Relaxed crystal structures

CuSi3 (R-3m), relaxed in r2SCAN:
{"group": "R-3m", "cell": {"a": 3.856, "c": 33.188}, "sites": [["Cu", "6c", 0, 0, 0.1775], ["Si", "6c", 0, 0, 0.0355], ["Si", "6c", 0, 0, 0.392], ["Si", "6c", 0, 0, 0.4629]]}

CuSi3 (Cmcm), relaxed in r2SCAN:
{"group": "Cmcm", "cell": {"a": 4.006, "b": 10.906, "c": 12.187}, "sites": [["Cu", "8f", 0, 0.3294, 0.3567], ["Si", "8f", 0, 0.2505, 0.5597], ["Si", "8f", 0, 0.562, 0.3437], ["Si", "8f", 0, 0.0317, 0.5923]]}

CuSi3 (R-3m), relaxed in r2SCAN:
{"group": "R-3m", "cell": {"a": 3.893, "c": 129.073}, "sites": [["Cu", "6c", 0, 0, 0.67], ["Cu", "6c", 0, 0, 0.0094], ["Cu", "6c", 0, 0, 0.3504], ["Cu", "6c", 0, 0, 0.0283], ["Si", "6c", 0, 0, 0.6894], ["Si", "6c", 0, 0, 0.7086], ["Si", "6c", 0, 0, 0.3818], ["Si", "6c", 0, 0, 0.4001], ["Si", "6c", 0, 0, 0.0727], ["Si", "6c", 0, 0, 0.091], ["Si", "6c", 0, 0, 0.7636], ["Si", "6c", 0, 0, 0.7819], ["Si", "6c", 0, 0, 0.4545], ["Si", "6c", 0, 0, 0.4728], ["Si", "6c", 0, 0, 0.1454], ["Si", "6c", 0, 0, 0.1637]]}

CuSi3 (Cmmm), relaxed in r2SCAN:
{"group": "Cmmm", "cell": {"a": 3.842, "b": 76.395, "c": 3.818}, "sites": [["Cu", "2a", 0, 0, 0], ["Cu", "2c", 0.5, 0, 0.5], ["Cu", "4j", 0, 0.0204, 0.5], ["Cu", "4i", 0.5, 0.0217, 0], ["Cu", "4j", 0.5, 0.0418, 0.5], ["Si", "4i", 0, 0.0418, 0], ["Si", "4j", 0, 0.0619, 0.5], ["Si", "4j", 0.5, 0.0802, 0.5], ["Si", "4i", 0.5, 0.098, 0], ["Si", "4i", 0, 0.1159, 0], ["Si", "4j", 0, 0.1338, 0.5], ["Si", "4j", 0.5, 0.1516, 0.5], ["Si", "4i", 0.5, 0.1696, 0], ["Si", "4i", 0, 0.1874, 0], ["Si", "4j", 0, 0.2053, 0.5], ["Si", "4j", 0.5, 0.2232, 0.5], ["Si", "4i", 0.5, 0.2411, 0]]}

CuSi3 (P-3m1), relaxed in r2SCAN:
{"group": "P-3m1", "cell": {"a": 3.903, "c": 43.081}, "sites": [["Cu", "2d", "2/3", "1/3", 0.0092], ["Cu", "2c", 0, 0, 0.0303], ["Cu", "2d", "1/3", "2/3", 0.0479], ["Cu", "2d", "2/3", "1/3", 0.0673], ["Si", "2c", 0, 0, 0.0889], ["Si", "2d", "1/3", "2/3", 0.1101], ["Si", "2d", "1/3", "2/3", 0.1652], ["Si", "2d", "2/3", "1/3", 0.1825], ["Si", "2d", "2/3", "1/3", 0.2373], ["Si", "2c", 0, 0, 0.255], ["Si", "2c", 0, 0, 0.3098], ["Si", "2d", "1/3", "2/3", 0.3275], ["Si", "2d", "1/3", "2/3", 0.3823], ["Si", "2d", "2/3", "1/3", 0.4001], ["Si", "2d", "2/3", "1/3", 0.4548], ["Si", "2c", 0, 0, 0.4726]]}

Cu8Si25 (R-3m), no spin, relaxed in r2SCAN:
{"group": "R-3m", "cell": {"a": 3.911, "c": 131.787}, "sites": [["Si", "3a", 0, 0, 0], ["Cu", "6c", 0, 0, 0.6721], ["Cu", "6c", 0, 0, 0.3473], ["Cu", "6c", 0, 0, 0.0184], ["Cu", "6c", 0, 0, 0.6918], ["Si", "6c", 0, 0, 0.366], ["Si", "6c", 0, 0, 0.0394], ["Si", "6c", 0, 0, 0.0573], ["Si", "6c", 0, 0, 0.7296], ["Si", "6c", 0, 0, 0.7475], ["Si", "6c", 0, 0, 0.42], ["Si", "6c", 0, 0, 0.4379], ["Si", "6c", 0, 0, 0.1103], ["Si", "6c", 0, 0, 0.1282], ["Si", "6c", 0, 0, 0.8007], ["Si", "6c", 0, 0, 0.8186], ["Si", "6c", 0, 0, 0.491]]}

CuSi3 (Pmma), relaxed in r2SCAN:
{"group": "Pmma", "cell": {"a": 3.826, "b": 3.835, "c": 95.868}, "sites": [["Cu", "2e", 0.25, 0, 0.0087], ["Cu", "2f", 0.75, 0.5, 0.0084], ["Si", "2e", 0.75, 0, 0.0249], ["Cu", "2f", 0.25, 0.5, 0.025], ["Cu", "2e", 0.25, 0, 0.0412], ["Cu", "2f", 0.75, 0.5, 0.0414], ["Cu", "2e", 0.75, 0, 0.0581], ["Cu", "2f", 0.25, 0.5, 0.058], ["Cu", "2e", 0.25, 0, 0.0744], ["Cu", "2f", 0.75, 0.5, 0.0756], ["Cu", "2f", 0.25, 0.5, 0.0916], ["Si", "2e", 0.75, 0, 0.0918], ["Si", "2e", 0.25, 0, 0.1078], ["Si", "2f", 0.25, 0.5, 0.1224], ["Si", "2f", 0.75, 0.5, 0.1367], ["Si", "2e", 0.75, 0, 0.1509], ["Si", "2e", 0.25, 0, 0.1652], ["Si", "2f", 0.25, 0.5, 0.1794], ["Si", "2f", 0.75, 0.5, 0.1937], ["Si", "2e", 0.75, 0, 0.2079], ["Si", "2e", 0.25, 0, 0.2222], ["Si", "2f", 0.25, 0.5, 0.2364], ["Si", "2f", 0.75, 0.5, 0.2507], ["Si", "2e", 0.75, 0, 0.2649], ["Si", "2e", 0.25, 0, 0.2792], ["Si", "2f", 0.25, 0.5, 0.2934], ["Si", "2f", 0.75, 0.5, 0.3077], ["Si", "2e", 0.75, 0, 0.3219], ["Si", "2e", 0.25, 0, 0.3361], ["Si", "2f", 0.25, 0.5, 0.3504], ["Si", "2f", 0.75, 0.5, 0.3646], ["Si", "2e", 0.75, 0, 0.3789], ["Si", "2e", 0.25, 0, 0.3931], ["Si", "2f", 0.25, 0.5, 0.4074], ["Si", "2f", 0.75, 0.5, 0.4216], ["Si", "2e", 0.75, 0, 0.4359], ["Si", "2e", 0.25, 0, 0.4501], ["Si", "2f", 0.25, 0.5, 0.4644], ["Si", "2f", 0.75, 0.5, 0.4786], ["Si", "2e", 0.75, 0, 0.4929]]}

CuSi3 (Cmcm), relaxed in r2SCAN:
{"group": "Cmcm", "cell": {"a": 3.826, "b": 189.867, "c": 3.831}, "sites": [["Si", "4c", 0, 0.0036, 0.25], ["Si", "4c", 0.5, 0.0108, 0.25], ["Si", "4c", 0.5, 0.018, 0.75], ["Si", "4c", 0, 0.0252, 0.75], ["Si", "4c", 0, 0.0324, 0.25], ["Si", "4c", 0.5, 0.0396, 0.25], ["Si", "4c", 0.5, 0.0468, 0.75], ["Si", "4c", 0, 0.054, 0.75], ["Si", "4c", 0, 0.0612, 0.25], ["Si", "4c", 0.5, 0.0684, 0.25], ["Si", "4c", 0.5, 0.0756, 0.75], ["Si", "4c", 0, 0.0828, 0.75], ["Si", "4c", 0, 0.09, 0.25], ["Si", "4c", 0.5, 0.0972, 0.25], ["Si", "4c", 0.5, 0.1044, 0.75], ["Si", "4c", 0, 0.1116, 0.75], ["Si", "4c", 0, 0.1188, 0.25], ["Si", "4c", 0.5, 0.126, 0.25], ["Si", "4c", 0.5, 0.1332, 0.75], ["Si", "4c", 0, 0.1404, 0.75], ["Si", "4c", 0, 0.1475, 0.25], ["Si", "4c", 0.5, 0.1548, 0.25], ["Si", "4c", 0.5, 0.162, 0.75], ["Si", "4c", 0, 0.1692, 0.75], ["Si", "4c", 0, 0.1763, 0.25], ["Si", "4c", 0.5, 0.1835, 0.25], ["Si", "4c", 0.5, 0.191, 0.75], ["Si", "4c", 0, 0.1991, 0.75], ["Cu", "4c", 0.5, 0.1992, 0.25], ["Cu", "4c", 0, 0.2074, 0.25], ["Cu", "4c", 0.5, 0.2083, 0.75], ["Si", "4c", 0.5, 0.2164, 0.25], ["Cu", "4c", 0, 0.2165, 0.75], ["Cu", "4c", 0, 0.2246, 0.25], ["Cu", "4c", 0.5, 0.2247, 0.75], ["Cu", "4c", 0.5, 0.2333, 0.25], ["Cu", "4c", 0, 0.2333, 0.75], ["Si", "4c", 0, 0.2415, 0.25], ["Cu", "4c", 0.5, 0.2415, 0.75], ["Cu", "4c", 0, 0.2499, 0.75]]}

CuSi3 (C2/m), relaxed in r2SCAN:
{"group": "C2/m", "cell": {"a": 6.761, "b": 3.904, "c": 106.427, "beta": 91.98}, "sites": [["Cu", "4i", 0.6682, 0, 0.003], ["Cu", "4i", 0.0067, 0, 0.0123], ["Si", "4i", 0.3448, 0, 0.0201], ["Cu", "4i", 0.6819, 0, 0.0271], ["Cu", "4i", 0.0199, 0, 0.0357], ["Cu", "4i", 0.3587, 0, 0.0443], ["Si", "4i", 0.6969, 0, 0.0519], ["Cu", "4i", 1.0336, 0, 0.0591], ["Cu", "4i", 0.3732, 0, 0.0682], ["Cu", "4i", 0.7127, 0, 0.075], ["Cu", "4i", 0.0527, 0, 0.0843], ["Si", "4i", 0.3952, 0, 0.0912], ["Cu", "4i", 0.7359, 0, 0.0983], ["Si", "4i", 0.2906, 0, 0.1139], ["Si", "4i", -0.0364, 0, 0.1216], ["Si", "4i", -0.0285, 0, 0.1438], ["Si", "4i", 0.6421, 0, 0.151], ["Si", "4i", 0.6553, 0, 0.1732], ["Si", "4i", 0.3259, 0, 0.1804], ["Si", "4i", 0.3381, 0, 0.2025], ["Si", "4i", 0.0087, 0, 0.2098], ["Si", "4i", 0.0209, 0, 0.2319], ["Si", "4i", 0.6914, 0, 0.2391], ["Si", "4i", 0.7035, 0, 0.2613], ["Si", "4i", 0.3741, 0, 0.2685], ["Si", "4i", 0.3861, 0, 0.2907], ["Si", "4i", 0.0567, 0, 0.2979], ["Si", "4i", 0.0688, 0, 0.3201], ["Si", "4i", 0.7394, 0, 0.3273], ["Si", "4i", 0.7515, 0, 0.3495], ["Si", "4i", 0.422, 0, 0.3567], ["Si", "4i", 0.4341, 0, 0.3789], ["Si", "4i", 0.1047, 0, 0.3861], ["Si", "4i", 0.1168, 0, 0.4082], ["Si", "4i", 0.7873, 0, 0.4154], ["Si", "4i", 0.7994, 0, 0.4376], ["Si", "4i", 0.47, 0, 0.4448], ["Si", "4i", 0.4821, 0, 0.467], ["Si", "4i", 0.1526, 0, 0.4742], ["Si", "4i", 0.1647, 0, 0.4964]]}

CuSi3 (Imma), relaxed in r2SCAN:
{"group": "Imma", "cell": {"a": 3.833, "b": 3.849, "c": 77.622}, "sites": [["Cu", "4e", 0, 0.25, 0.0103], ["Cu", "4e", 0, 0.25, 0.4692], ["Cu", "4e", 0, 0.25, 0.5099], ["Cu", "4e", 0, 0.25, 0.9693], ["Si", "4e", 0, 0.25, 0.0482], ["Si", "4e", 0, 0.25, 0.1183], ["Si", "4e", 0, 0.25, 0.1886], ["Si", "4e", 0, 0.25, 0.2588], ["Si", "4e", 0, 0.25, 0.329], ["Si", "4e", 0, 0.25, 0.3993], ["Si", "4e", 0, 0.25, 0.5832], ["Si", "4e", 0, 0.25, 0.6534], ["Si", "4e", 0, 0.25, 0.7237], ["Si", "4e", 0, 0.25, 0.7939], ["Si", "4e", 0, 0.25, 0.8642], ["Si", "4e", 0, 0.25, 0.9342]]}

CuSi3 (Cmmm), relaxed in r2SCAN:
{"group": "Cmmm", "cell": {"a": 3.843, "b": 181.784, "c": 3.834}, "sites": [["Si", "2a", 0, 0, 0], ["Cu", "2c", 0.5, 0, 0.5], ["Cu", "4i", 0.5, 0.0084, 0], ["Cu", "4j", 0, 0.0086, 0.5], ["Cu", "4i", 0, 0.0176, 0], ["Cu", "4j", 0.5, 0.0175, 0.5], ["Si", "4i", 0.5, 0.0261, 0], ["Cu", "4j", 0, 0.0262, 0.5], ["Cu", "4i", 0, 0.0349, 0], ["Cu", "4j", 0.5, 0.0345, 0.5], ["Cu", "4i", 0.5, 0.0438, 0], ["Cu", "4j", 0, 0.0437, 0.5], ["Si", "4i", 0, 0.0512, 0], ["Si", "4i", 0.5, 0.0587, 0], ["Si", "4j", 0.5, 0.0662, 0.5], ["Si", "4j", 0, 0.0737, 0.5], ["Si", "4i", 0, 0.0812, 0], ["Si", "4i", 0.5, 0.0887, 0], ["Si", "4j", 0.5, 0.0962, 0.5], ["Si", "4j", 0, 0.1037, 0.5], ["Si", "4i", 0, 0.1112, 0], ["Si", "4i", 0.5, 0.1187, 0], ["Si", "4j", 0.5, 0.1262, 0.5], ["Si", "4j", 0, 0.1337, 0.5], ["Si", "4i", 0, 0.1412, 0], ["Si", "4i", 0.5, 0.1487, 0], ["Si", "4j", 0.5, 0.1562, 0.5], ["Si", "4j", 0, 0.1637, 0.5], ["Si", "4i", 0, 0.1712, 0], ["Si", "4i", 0.5, 0.1787, 0], ["Si", "4j", 0.5, 0.1862, 0.5], ["Si", "4j", 0, 0.1937, 0.5], ["Si", "4i", 0, 0.2012, 0], ["Si", "4i", 0.5, 0.2087, 0], ["Si", "4j", 0.5, 0.2162, 0.5], ["Si", "4j", 0, 0.2237, 0.5], ["Si", "4i", 0, 0.2313, 0], ["Si", "4i", 0.5, 0.2387, 0], ["Si", "4j", 0.5, 0.2463, 0.5]]}

CuSi3 (R-3m), relaxed in r2SCAN:
{"group": "R-3m", "cell": {"a": 3.893, "c": 131.937}, "sites": [["Cu", "6c", 0, 0, 0.669], ["Cu", "6c", 0, 0, 0.0093], ["Cu", "6c", 0, 0, 0.3508], ["Cu", "6c", 0, 0, 0.689], ["Si", "6c", 0, 0, 0.0274], ["Si", "6c", 0, 0, 0.0452], ["Si", "6c", 0, 0, 0.3843], ["Si", "6c", 0, 0, 0.4022], ["Si", "6c", 0, 0, 0.7414], ["Si", "6c", 0, 0, 0.7593], ["Si", "6c", 0, 0, 0.0984], ["Si", "6c", 0, 0, 0.1163], ["Si", "6c", 0, 0, 0.4555], ["Si", "6c", 0, 0, 0.4734], ["Si", "6c", 0, 0, 0.8125], ["Si", "6c", 0, 0, 0.8304]]}

Cu8Si25 (P-3m1), no spin, relaxed in r2SCAN:
{"group": "P-3m1", "cell": {"a": 3.894, "c": 44.888}, "sites": [["Si", "1a", 0, 0, 0], ["Cu", "2d", "2/3", "1/3", 0.0172], ["Cu", "2d", "1/3", "2/3", 0.0382], ["Cu", "2c", 0, 0, 0.0601], ["Cu", "2d", "2/3", "1/3", 0.0762], ["Si", "2d", "1/3", "2/3", 0.0908], ["Si", "2d", "1/3", "2/3", 0.143], ["Si", "2c", 0, 0, 0.16], ["Si", "2c", 0, 0, 0.2127], ["Si", "2d", "2/3", "1/3", 0.2298], ["Si", "2d", "2/3", "1/3", 0.2824], ["Si", "2d", "1/3", "2/3", 0.2995], ["Si", "2d", "1/3", "2/3", 0.352], ["Si", "2c", 0, 0, 0.3692], ["Si", "2c", 0, 0, 0.4217], ["Si", "2d", "2/3", "1/3", 0.4389], ["Si", "2d", "2/3", "1/3", 0.4914]]}

Cu2Si5 (R-3m), no spin, relaxed in r2SCAN:
{"group": "R-3m", "cell": {"a": 3.902, "c": 139.491}, "sites": [["Si", "3a", 0, 0, 0], ["Cu", "6c", 0, 0, 0.3396], ["Cu", "6c", 0, 0, 0.6786], ["Cu", "6c", 0, 0, 0.0178], ["Cu", "6c", 0, 0, 0.3586], ["Cu", "6c", 0, 0, 0.697], ["Si", "6c", 0, 0, 0.035], ["Si", "6c", 0, 0, 0.0519], ["Si", "6c", 0, 0, 0.3907], ["Si", "6c", 0, 0, 0.4076], ["Si", "6c", 0, 0, 0.7464], ["Si", "6c", 0, 0, 0.7634], ["Si", "6c", 0, 0, 0.1022], ["Si", "6c", 0, 0, 0.1191], ["Si", "6c", 0, 0, 0.4579], ["Si", "6c", 0, 0, 0.4748], ["Si", "6c", 0, 0, 0.8137], ["Si", "6c", 0, 0, 0.8306]]}

CuSi3 (R-3m), relaxed in r2SCAN:
{"group": "R-3m", "cell": {"a": 3.89, "c": 194.949}, "sites": [["Cu", "6c", 0, 0, 0.0222], ["Cu", "6c", 0, 0, 0.0367], ["Cu", "6c", 0, 0, 0.3056], ["Cu", "6c", 0, 0, 0.3183], ["Cu", "6c", 0, 0, 0.342], ["Cu", "6c", 0, 0, 0.3671], ["Si", "6c", 0, 0, 0.0561], ["Si", "6c", 0, 0, 0.0683], ["Si", "6c", 0, 0, 0.1043], ["Si", "6c", 0, 0, 0.1165], ["Si", "6c", 0, 0, 0.1526], ["Si", "6c", 0, 0, 0.1647], ["Si", "6c", 0, 0, 0.2007], ["Si", "6c", 0, 0, 0.2128], ["Si", "6c", 0, 0, 0.233], ["Si", "6c", 0, 0, 0.2451], ["Si", "6c", 0, 0, 0.2811], ["Si", "6c", 0, 0, 0.2932], ["Si", "6c", 0, 0, 0.3302], ["Si", "6c", 0, 0, 0.3542], ["Si", "6c", 0, 0, 0.4055], ["Si", "6c", 0, 0, 0.4176], ["Si", "6c", 0, 0, 0.4699], ["Si", "6c", 0, 0, 0.482]]}

CuSi3 (P-3m1), no spin, relaxed in r2SCAN:
{"group": "P-3m1", "cell": {"a": 3.887, "c": 108.278}, "sites": [["Cu", "2d", "1/3", "2/3", 0.0047], ["Cu", "2c", 0, 0, 0.0133], ["Si", "2d", "2/3", "1/3", 0.0179], ["Cu", "2d", "1/3", "2/3", 0.0278], ["Cu", "2d", "2/3", "1/3", 0.0396], ["Si", "2d", "1/3", "2/3", 0.0495], ["Si", "2d", "2/3", "1/3", 0.0607], ["Cu", "2d", "1/3", "2/3", 0.0708], ["Cu", "2d", "2/3", "1/3", 0.0822], ["Si", "2d", "1/3", "2/3", 0.0928], ["Cu", "2c", 0, 0, 0.0951], ["Cu", "2d", "2/3", "1/3", 0.1051], ["Cu", "2d", "1/3", "2/3", 0.116], ["Cu", "2c", 0, 0, 0.1212], ["Si", "2d", "2/3", "1/3", 0.1275], ["Si", "2d", "2/3", "1/3", 0.1492], ["Si", "2c", 0, 0, 0.1564], ["Si", "2c", 0, 0, 0.1782], ["Si", "2d", "1/3", "2/3", 0.1853], ["Si", "2d", "1/3", "2/3", 0.207], ["Si", "2d", "2/3", "1/3", 0.2142], ["Si", "2d", "2/3", "1/3", 0.2362], ["Si", "2d", "1/3", "2/3", 0.2434], ["Si", "2d", "1/3", "2/3", 0.2651], ["Si", "2c", 0, 0, 0.2722], ["Si", "2c", 0, 0, 0.294], ["Si", "2d", "2/3", "1/3", 0.3012], ["Si", "2d", "2/3", "1/3", 0.3229], ["Si", "2d", "1/3", "2/3", 0.3301], ["Si", "2d", "1/3", "2/3", 0.3519], ["Si", "2c", 0, 0, 0.359], ["Si", "2c", 0, 0, 0.3808], ["Si", "2d", "2/3", "1/3", 0.3879], ["Si", "2d", "2/3", "1/3", 0.4097], ["Si", "2d", "1/3", "2/3", 0.4168], ["Si", "2d", "1/3", "2/3", 0.4386], ["Si", "2c", 0, 0, 0.4457], ["Si", "2c", 0, 0, 0.4675], ["Si", "2d", "2/3", "1/3", 0.4747], ["Si", "2d", "2/3", "1/3", 0.4964]]}
